Relaxed structures: KBa3Nb4O12

In KBa3Nb4O12, one O atom in 24 (site 3 of 3) was replaced by C, N or Cl. All runs used one cell of 40 atoms, in which the atoms and the lattice relaxed.

KBa3Nb4O12 (P4/mmm), relaxed in HSE03:
{"group": "P4/mmm", "cell": {"a": 5.74, "c": 8.117}, "sites": [["Ba", "1b", 0, 0, 0.5], ["Ba", "1c", 0.5, 0.5, 0], ["Ba", "1d", 0.5, 0.5, 0.5], ["K", "1a", 0, 0, 0], ["Nb", "4i", 0, 0.5, 0.2472], ["O", "2e", 0, 0.5, 0.5], ["O", "2f", 0, 0.5, 0], ["O", "8r", 0.2517, 0.2517, 0.2514]]}

KBa3Nb4O12 (P4/mmm), relaxed in HSE06:
{"group": "P4/mmm", "cell": {"a": 5.738, "c": 8.112}, "sites": [["Ba", "1b", 0, 0, 0.5], ["Ba", "1c", 0.5, 0.5, 0], ["Ba", "1d", 0.5, 0.5, 0.5], ["K", "1a", 0, 0, 0], ["Nb", "4i", 0, 0.5, 0.2472], ["O", "2e", 0, 0.5, 0.5], ["O", "2f", 0, 0.5, 0], ["O", "8r", 0.2517, 0.2517, 0.2514]]}

C substituting for O (site 3 of 3) in KBa3Nb4O12 (P4/mmm), 1 in 24, relaxed in r2SCAN:
40
Lattice="5.763 5.763 -0.0057 5.8054 -5.8054 0 -5.7802 0.0252 -8.1507" pbc="T T T"
Ba -2.855 -2.855 -8.129
K -0.01 -0.01 -8.138
Nb 0.061 -2.943 -6.156
Nb -2.943 0.061 -6.156
C 1.474 -4.331 -6.067
O 4.33 -1.475 -6.114
O 1.465 -1.41 -6.109
Nb 2.886 -0.003 -6.14
O 4.283 1.432 -6.11
O -1.41 1.465 -6.109
O 1.455 1.455 -6.111
Nb -0.003 2.886 -6.14
O 1.432 4.283 -6.11
O -1.466 -1.466 -6.028
Ba 2.905 -2.901 -4.077
Ba -0.024 -0.024 -4.109
O 2.887 -0.003 -4.076
Ba 5.787 -0.018 -4.081
O -0.003 2.887 -4.076
Ba 2.907 2.907 -4.104
O 5.758 2.893 -4.033
O 2.893 5.758 -4.033
O 4.337 -1.468 -2.061
O 7.249 -1.481 -2.053
O 4.324 1.443 -2.053
O 4.347 -4.338 -2.047
Nb 5.798 -2.91 -2.028
O 1.467 -1.458 -2.047
Nb 2.895 -0.008 -2.028
Nb 8.68 -0.027 -2.021
O 7.238 1.432 -2.05
O 1.451 1.451 -2.05
Nb 5.778 2.874 -2.021
O 4.321 4.321 -2.035
O 5.776 -2.888 -0.033
O 2.918 -0.029 -0.033
O 8.67 -0.023 -0.011
Ba 2.885 2.885 -0.015
O 5.782 2.865 -0.011
K 5.75 5.75 -0.03

C substituting for O (site 3 of 3) in KBa3Nb4O12 (P4/mmm), 1 in 24, relaxed in PBEsol:
40
Lattice="5.7315 5.7315 -0.005 5.7712 -5.7712 0 -5.7478 0.0234 -8.105" pbc="T T T"
Ba -2.844 -2.844 -8.089
K -0.007 -0.007 -8.097
Nb 0.05 -2.917 -6.122
O 4.304 -1.467 -6.078
O 1.451 -1.404 -6.074
Nb 2.868 -0.003 -6.102
Nb -2.917 0.05 -6.122
O 1.447 1.447 -6.074
O 4.261 1.431 -6.075
O -1.404 1.451 -6.074
Nb -0.003 2.868 -6.102
O 1.431 4.261 -6.075
C 1.469 -4.302 -6.005
O -1.456 -1.456 -5.969
Ba 2.883 -2.888 -4.062
Ba -0.022 -0.022 -4.083
O 2.871 -0.002 -4.056
Ba 5.759 -0.012 -4.069
O -0.002 2.871 -4.056
Ba 2.889 2.889 -4.078
O 5.721 2.881 -4.012
O 2.881 5.721 -4.012
O 4.312 -1.46 -2.052
O 4.32 -4.312 -2.04
Nb 5.762 -2.891 -2.023
O 1.459 -1.451 -2.04
O 7.208 -1.473 -2.045
Nb 2.88 -0.009 -2.023
Nb 8.631 -0.027 -2.014
O 1.444 1.444 -2.04
O 4.298 1.437 -2.045
O 7.197 1.426 -2.043
Nb 5.744 2.86 -2.014
O 4.296 4.296 -2.022
O 5.74 -2.868 -0.029
O 2.903 -0.031 -0.029
O 8.62 -0.021 -0.01
O 5.751 2.848 -0.01
Ba 2.864 2.864 -0.008
K 5.724 5.724 -0.021

C substituting for O (site 3 of 3) in KBa3Nb4O12 (P4/mmm), 1 in 24, relaxed in HSE03:
40
Lattice="5.7391 5.7391 -0.0052 5.7848 -5.7848 0 -5.7583 0.0266 -8.1165" pbc="T T T"
Ba -2.842 -2.842 -8.095
K -0.011 -0.011 -8.103
Nb 0.062 -2.932 -6.128
O 4.313 -1.472 -6.087
O 1.461 -1.403 -6.081
Nb 2.874 -0.005 -6.112
Nb -2.932 0.062 -6.128
O 1.45 1.45 -6.085
O 4.265 1.423 -6.082
O -1.403 1.461 -6.081
Nb -0.005 2.874 -6.112
O 1.423 4.265 -6.082
C 1.472 -4.313 -6.043
O -1.461 -1.461 -6.008
Ba 2.892 -2.893 -4.061
Ba -0.025 -0.025 -4.089
O 2.876 -0.004 -4.056
Ba 5.767 -0.018 -4.065
O -0.004 2.876 -4.056
Ba 2.895 2.895 -4.085
O 5.734 2.88 -4.015
O 2.88 5.734 -4.015
O 4.32 -1.465 -2.052
O 4.331 -4.323 -2.04
Nb 5.776 -2.901 -2.022
O 1.462 -1.453 -2.04
O 7.221 -1.478 -2.046
Nb 2.884 -0.009 -2.022
Nb 8.646 -0.03 -2.01
O 1.446 1.446 -2.043
O 4.307 1.436 -2.046
O 7.21 1.425 -2.043
Nb 5.755 2.861 -2.01
O 4.302 4.302 -2.029
O 5.756 -2.88 -0.033
O 2.905 -0.029 -0.033
O 8.637 -0.026 -0.014
Ba 2.87 2.87 -0.014
O 5.759 2.852 -0.014
K 5.729 5.729 -0.027

C substituting for O (site 3 of 3) in KBa3Nb4O12 (P4/mmm), 1 in 24, relaxed in HSE06:
40
Lattice="5.7359 5.7359 -0.0053 5.7818 -5.7818 0 -5.7551 0.0267 -8.1137" pbc="T T T"
Ba -2.842 -2.842 -8.094
K -0.011 -0.011 -8.102
Nb 0.062 -2.932 -6.127
O 4.31 -1.471 -6.086
O 1.46 -1.401 -6.079
Nb 2.873 -0.005 -6.109
Nb -2.932 0.062 -6.127
O 1.449 1.449 -6.084
O 4.263 1.423 -6.08
O -1.401 1.46 -6.079
Nb -0.005 2.873 -6.109
O 1.423 4.263 -6.08
C 1.472 -4.31 -6.038
O -1.46 -1.46 -6.003
Ba 2.891 -2.891 -4.058
Ba -0.025 -0.025 -4.086
O 2.875 -0.004 -4.052
Ba 5.763 -0.018 -4.061
O -0.004 2.875 -4.052
Ba 2.894 2.894 -4.083
O 5.731 2.879 -4.014
O 2.879 5.731 -4.014
O 4.318 -1.464 -2.05
O 4.329 -4.32 -2.04
Nb 5.773 -2.899 -2.023
O 1.461 -1.452 -2.04
O 7.217 -1.477 -2.046
Nb 2.883 -0.009 -2.023
Nb 8.642 -0.03 -2.009
O 1.445 1.445 -2.041
O 4.304 1.435 -2.046
O 7.206 1.424 -2.044
Nb 5.752 2.86 -2.009
O 4.3 4.3 -2.03
O 5.752 -2.878 -0.032
O 2.904 -0.029 -0.032
O 8.632 -0.026 -0.017
Ba 2.87 2.87 -0.016
O 5.756 2.85 -0.017
K 5.726 5.726 -0.029

N substituting for O (site 3 of 3) in KBa3Nb4O12 (P4/mmm), 1 in 24, relaxed in r2SCAN:
40
Lattice="5.7644 5.7644 -0.0035 5.7712 -5.7712 0 -5.7653 0.0059 -8.1469" pbc="T T T"
Ba -2.858 -2.858 -8.125
K -0.012 -0.012 -8.13
N 1.455 -4.316 -6.102
Nb 0.051 -2.934 -6.136
O -1.461 -1.461 -6.082
O 4.316 -1.455 -6.104
O 1.46 -1.433 -6.101
Nb 2.882 0.001 -6.135
Nb -2.934 0.051 -6.136
O 4.303 1.438 -6.101
O -1.433 1.46 -6.101
O 1.454 1.454 -6.103
Nb 0.001 2.882 -6.135
O 1.438 4.303 -6.101
Ba 2.886 -2.885 -4.073
Ba -0.017 -0.017 -4.1
O 2.881 0.003 -4.073
Ba 5.769 -0.002 -4.075
O 8.657 -0.006 -4.059
O 0.003 2.881 -4.073
Ba 2.901 2.901 -4.096
O 5.765 2.886 -4.059
O 4.319 -1.452 -2.054
O 7.223 -1.455 -2.05
O 1.452 1.452 -2.052
O 4.317 1.452 -2.05
O 4.32 -4.316 -2.047
Nb 5.773 -2.887 -2.02
O 1.455 -1.451 -2.047
Nb 2.884 0.001 -2.02
Nb 8.653 -0.001 -2.012
O 7.22 1.449 -2.046
Nb 5.77 2.882 -2.012
O 4.318 4.318 -2.044
O 5.766 -2.881 -0.017
O 2.89 -0.005 -0.017
O 8.649 -0.001 -0.004
Ba 2.882 2.882 -0.007
O 5.77 2.878 -0.004
K 5.759 5.759 -0.015

N substituting for O (site 3 of 3) in KBa3Nb4O12 (P4/mmm), 1 in 24, relaxed in PBEsol:
40
Lattice="5.732 5.732 -0.003 5.7416 -5.7416 0 -5.7346 0.007 -8.0993" pbc="T T T"
Ba -2.844 -2.844 -8.08
K -0.011 -0.011 -8.085
N 1.45 -4.292 -6.06
Nb 0.046 -2.912 -6.096
O 4.291 -1.45 -6.065
O 1.449 -1.426 -6.062
Nb -2.912 0.046 -6.096
Nb 2.866 0 -6.096
O -1.426 1.449 -6.062
O 1.447 1.447 -6.064
O 4.28 1.432 -6.062
Nb 0 2.866 -6.096
O 1.432 4.28 -6.062
O -1.454 -1.454 -6.043
Ba 2.868 -2.873 -4.054
Ba -0.016 -0.016 -4.074
O 2.865 0.002 -4.05
Ba 5.742 0 -4.057
O 0.002 2.865 -4.05
Ba 2.884 2.884 -4.07
O 5.73 2.872 -4.036
O 2.872 5.73 -4.036
O 4.297 -4.293 -2.038
Nb 5.741 -2.872 -2.012
O 1.448 -1.444 -2.038
O 4.296 -1.446 -2.045
O 7.185 -1.449 -2.041
Nb 2.87 0 -2.012
Nb 8.607 -0.004 -2.003
O 1.444 1.444 -2.042
O 4.292 1.444 -2.041
O 7.181 1.44 -2.038
Nb 5.737 2.865 -2.003
O 4.293 4.293 -2.034
O 5.734 -2.865 -0.016
K -0.001 -0.001 -0.006
O 2.876 -0.008 -0.016
O 8.602 -0.003 -0.003
Ba 2.861 2.861 -0.002
O 5.739 2.86 -0.003

N substituting for O (site 3 of 3) in KBa3Nb4O12 (P4/mmm), 1 in 24, relaxed in HSE03:
40
Lattice="5.7414 5.7414 -0.0031 5.7486 -5.7486 0 -5.7428 0.0058 -8.1125" pbc="T T T"
Ba -2.847 -2.847 -8.091
K -0.012 -0.012 -8.096
N 1.45 -4.299 -6.074
Nb 0.051 -2.923 -6.109
O -1.456 -1.456 -6.055
O 4.298 -1.45 -6.077
O 1.456 -1.427 -6.074
Nb 2.871 0 -6.108
Nb -2.923 0.051 -6.109
O 1.449 1.449 -6.076
O 4.286 1.431 -6.074
O -1.427 1.456 -6.074
Nb 0 2.871 -6.108
O 1.431 4.286 -6.074
Ba 2.874 -2.875 -4.057
Ba -0.018 -0.018 -4.082
O 2.87 0.002 -4.054
Ba 5.748 -0.001 -4.058
O 0.002 2.87 -4.054
Ba 2.89 2.89 -4.078
O 8.623 -0.007 -4.042
O 5.742 2.874 -4.042
O 4.303 -4.299 -2.039
Nb 5.75 -2.876 -2.013
O 1.449 -1.446 -2.039
O 4.302 -1.447 -2.045
O 7.195 -1.449 -2.043
Nb 2.873 0.001 -2.013
Nb 8.619 -0.002 -2.003
O 1.446 1.446 -2.044
O 4.299 1.446 -2.043
O 7.192 1.443 -2.038
Nb 5.747 2.87 -2.003
O 4.301 4.301 -2.038
O 5.744 -2.871 -0.018
K -0.004 -0.004 -0.01
O 2.878 -0.005 -0.018
O 8.615 -0.001 -0.005
Ba 2.869 2.869 -0.006
O 5.747 2.866 -0.005

N substituting for O (site 3 of 3) in KBa3Nb4O12 (P4/mmm), 1 in 24, relaxed in HSE06:
40
Lattice="5.7388 5.7388 -0.0031 5.7459 -5.7459 0 -5.7401 0.0058 -8.1084" pbc="T T T"
Ba -2.846 -2.846 -8.087
K -0.012 -0.012 -8.092
N 1.449 -4.297 -6.071
Nb 0.051 -2.921 -6.106
O -1.455 -1.455 -6.052
O 1.455 -1.427 -6.071
O 4.296 -1.45 -6.075
Nb 2.87 0 -6.105
Nb -2.921 0.051 -6.106
O 1.448 1.448 -6.074
O 4.284 1.43 -6.071
O -1.427 1.455 -6.071
Nb 0 2.87 -6.105
O 1.43 4.284 -6.071
Ba 2.872 -2.873 -4.054
Ba -0.018 -0.018 -4.079
O 2.868 0.002 -4.051
Ba 5.745 -0.001 -4.056
O 0.002 2.868 -4.051
Ba 2.888 2.888 -4.075
O 8.619 -0.007 -4.04
O 5.739 2.873 -4.04
O 4.301 -4.297 -2.038
Nb 5.747 -2.874 -2.013
O 1.449 -1.445 -2.038
O 4.3 -1.446 -2.044
O 7.191 -1.448 -2.042
Nb 2.871 0.001 -2.013
Nb 8.615 -0.001 -2.001
O 1.445 1.445 -2.043
O 4.297 1.446 -2.042
O 7.188 1.442 -2.038
Nb 5.744 2.869 -2.001
O 4.299 4.299 -2.037
O 5.741 -2.869 -0.017
K -0.004 -0.004 -0.011
O 2.877 -0.005 -0.017
O 8.611 -0.001 -0.007
Ba 2.869 2.869 -0.006
O 5.745 2.865 -0.007

Cl substituting for O (site 3 of 3) in KBa3Nb4O12 (P4/mmm), 1 in 24, relaxed in r2SCAN:
40
Lattice="5.7538 5.7538 -0.0042 5.9458 -5.9458 0 -5.8468 0.099 -8.1491" pbc="T T T"
Cl 1.419 -4.527 -6.246
Nb -0.089 -2.753 -6.127
O 1.499 -1.472 -6.095
O 4.435 -1.511 -6.095
O -1.38 -1.38 -6.061
Nb -2.753 -0.089 -6.127
Nb 2.923 -0.023 -6.132
O 1.42 1.42 -6.099
O -1.472 1.499 -6.095
O 4.249 1.507 -6.098
Nb -0.023 2.923 -6.132
O 1.507 4.249 -6.098
O 0.021 -2.885 -4.073
O -2.885 0.021 -4.073
O 2.923 -0.036 -4.061
O -0.036 2.923 -4.061
Ba 3.015 -2.93 -4.042
Ba 5.784 -0.162 -3.964
Ba 0.047 0.047 -4.013
Ba 2.842 2.842 -4.031
O 4.392 -1.554 -2.073
O 7.301 1.355 -2.088
O 4.301 4.301 -2.062
O 4.45 -4.447 -2.048
Nb 5.891 -3.016 -1.98
O 7.343 -1.588 -2.045
O 1.498 -1.496 -2.048
Nb 2.93 -0.055 -1.98
Nb 8.773 -0.141 -2.046
O 4.357 1.398 -2.045
O 1.452 1.452 -1.984
Nb 5.805 2.827 -2.046
Ba 2.964 2.964 -0.062
K 5.657 5.657 -0.14
O 5.812 -2.92 -0.003
O 3.026 -0.134 -0.003
K 5.891 -0.055 -0.035
O 8.775 -0.139 -0.01
Ba 8.68 2.734 -0.041
O 5.807 2.83 -0.01

Cl substituting for O (site 3 of 3) in KBa3Nb4O12 (P4/mmm), 1 in 24, relaxed in PBEsol:
40
Lattice="5.7227 5.7227 -0.0033 5.9017 -5.9017 0 -5.8099 0.0918 -8.1052" pbc="T T T"
Cl 1.395 -4.507 -6.215
Nb -0.086 -2.74 -6.091
O 1.496 -1.471 -6.059
O 4.41 -1.492 -6.057
Nb -2.74 -0.086 -6.091
Nb 2.907 -0.021 -6.094
O 1.409 1.409 -6.062
O -1.471 1.496 -6.059
O 4.221 1.508 -6.063
Nb -0.021 2.907 -6.094
O 1.508 4.221 -6.063
O -1.365 -1.365 -6.02
O 0.022 -2.871 -4.054
O -2.871 0.022 -4.054
Ba 2.99 -2.911 -4.021
Ba 0.047 0.047 -3.993
O 2.904 -0.031 -4.039
Ba 2.827 2.827 -4.01
O -0.031 2.904 -4.039
Ba 5.746 -0.155 -3.937
O 4.36 -1.542 -2.067
O 7.256 1.354 -2.074
O 4.276 4.276 -2.054
O 4.416 -4.415 -2.04
Nb 5.85 -2.992 -1.975
O 7.294 -1.572 -2.036
O 1.487 -1.485 -2.04
Nb 2.909 -0.051 -1.975
Nb 8.715 -0.132 -2.035
O 1.444 1.444 -1.975
O 4.33 1.393 -2.036
Nb 5.77 2.814 -2.035
Ba 2.947 2.947 -0.059
K 5.625 5.625 -0.143
O 5.771 -2.895 0
O 3.006 -0.13 0
O 8.72 -0.131 -0.009
K 5.854 -0.048 -0.033
Ba 8.628 2.726 -0.039
O 5.771 2.819 -0.009

Cl substituting for O (site 3 of 3) in KBa3Nb4O12 (P4/mmm), 1 in 24, relaxed in HSE03:
40
Lattice="5.7299 5.7299 -0.0055 5.9259 -5.9259 0 -5.824 0.1019 -8.1145" pbc="T T T"
Cl 1.43 -4.496 -6.205
Nb -0.089 -2.743 -6.1
O 1.487 -1.457 -6.069
O 4.413 -1.513 -6.069
Nb -2.743 -0.089 -6.1
Nb 2.91 -0.024 -6.106
O 1.421 1.421 -6.072
O -1.457 1.487 -6.069
O 4.238 1.492 -6.072
Nb -0.024 2.91 -6.106
O 1.492 4.238 -6.072
O -1.383 -1.383 -6.046
O 0.016 -2.869 -4.052
O -2.869 0.016 -4.052
Ba 3.008 -2.918 -4.022
Ba 0.046 0.046 -3.999
O 2.914 -0.038 -4.045
Ba 2.829 2.829 -4.015
O -0.038 2.914 -4.045
Ba 5.762 -0.163 -3.95
O 4.377 -1.549 -2.064
O 7.274 1.348 -2.084
O 4.285 4.285 -2.051
O 4.435 -4.432 -2.04
Nb 5.87 -3.007 -1.973
O 7.318 -1.586 -2.038
O 1.494 -1.491 -2.04
Nb 2.919 -0.056 -1.973
Nb 8.742 -0.145 -2.04
O 1.447 1.447 -1.984
O 4.34 1.392 -2.038
Nb 5.781 2.816 -2.04
Ba 2.953 2.953 -0.063
K 5.64 5.64 -0.13
O 5.795 -2.918 -0.007
O 3.008 -0.131 -0.007
K 5.869 -0.057 -0.037
O 8.741 -0.141 -0.011
Ba 8.646 2.72 -0.041
O 5.785 2.815 -0.011

Cl substituting for O (site 3 of 3) in KBa3Nb4O12 (P4/mmm), 1 in 24, relaxed in HSE06:
40
Lattice="5.7265 5.7265 -0.0064 5.9237 -5.9237 0 -5.8206 0.1031 -8.1104" pbc="T T T"
Cl 1.43 -4.494 -6.205
Nb -0.089 -2.741 -6.097
O 1.486 -1.456 -6.067
O 4.411 -1.512 -6.067
Nb -2.741 -0.089 -6.097
Nb 2.909 -0.024 -6.103
O 1.42 1.42 -6.069
O -1.456 1.486 -6.067
O 4.237 1.491 -6.069
Nb -0.024 2.909 -6.103
O 1.491 4.237 -6.069
O -1.383 -1.383 -6.045
O 0.017 -2.868 -4.048
Ba 3.006 -2.917 -4.02
O -2.868 0.017 -4.048
Ba 0.045 0.045 -3.998
O 2.913 -0.038 -4.044
Ba 2.828 2.828 -4.014
O -0.038 2.913 -4.044
Ba 5.761 -0.163 -3.949
O 4.376 -1.548 -2.063
O 7.27 1.347 -2.082
O 4.434 -4.43 -2.039
Nb 5.867 -3.005 -1.972
O 7.314 -1.586 -2.038
O 1.494 -1.49 -2.039
Nb 2.919 -0.056 -1.972
Nb 8.739 -0.146 -2.04
O 1.446 1.446 -1.985
O 4.338 1.391 -2.038
Nb 5.778 2.815 -2.04
O 4.282 4.282 -2.05
Ba 2.951 2.951 -0.064
K 5.636 5.636 -0.132
O 5.793 -2.918 -0.009
O 3.006 -0.131 -0.009
K 5.867 -0.057 -0.038
O 8.737 -0.142 -0.011
Ba 8.643 2.719 -0.041
O 5.782 2.814 -0.011
